Relaxed crystal structures

YPSe4 (P-1), relaxed in vdW-DF-cx:
{"group": "P-1", "cell": {"a": 6.636, "b": 6.821, "c": 7.018, "alpha": 84.08, "beta": 87.9, "gamma": 82.62}, "sites": [["Y", "2i", 0.208, 0.2023, 0.0643], ["P", "2i", 0.3049, 0.7665, 0.7931], ["Se", "2i", 0.08, 0.0396, 0.7298], ["Se", "2i", 0.1083, 0.5298, 0.7532], ["Se", "2i", 0.3866, 0.7646, 0.1024], ["Se", "2i", 0.4243, 0.2554, 0.3934]]}

CsMgP (P4/nmm), relaxed in vdW-DF-cx:
{"group": "P4/nmm", "origin": 2, "cell": {"a": 4.5, "c": 8.34}, "sites": [["Cs", "2c", 0.25, 0.25, 0.3581], ["Mg", "2a", 0.75, 0.25, 0], ["P", "2c", 0.25, 0.25, 0.8332]]}

SrSn2P2 (R-3m), relaxed in vdW-DF-cx:
{"group": "R-3m", "cell": {"a": 4.108, "c": 26.23}, "sites": [["Sr", "3a", 0, 0, 0], ["Sn", "6c", 0, 0, 0.2104], ["P", "6c", 0, 0, 0.4062]]}

SnP2S6 (R3), relaxed in vdW-DF-cx:
{"group": "R3", "cell": {"a": 5.998, "c": 19.241}, "sites": [["Sn", "3a", 0, 0, 0], ["P", "3a", 0, 0, 0.2745], ["P", "3a", 0, 0, 0.3903], ["S", "9b", 0.0062, 0.3392, 0.0857], ["S", "9b", 0.0071, 0.6706, 0.9133]]}

CuAlP2Se6 (R3), relaxed in vdW-DF-cx:
{"group": "R3", "cell": {"a": 6.218, "c": 19.544}, "sites": [["Cu", "3a", 0, 0, 0], ["Al", "3a", 0, 0, 0.3364], ["P", "3a", 0, 0, 0.6115], ["P", "3a", 0, 0, 0.725], ["Se", "9b", 0.018, 0.3425, 0.0866], ["Se", "9b", 0.0216, 0.6753, 0.9178]]}

LiSnP (R-3m), relaxed in vdW-DF-cx:
{"group": "R-3m", "cell": {"a": 4.085, "c": 25.506}, "sites": [["Li", "6c", 0, 0, 0.1984], ["Sn", "6c", 0, 0, 0.3774], ["P", "6c", 0, 0, 0.097]]}
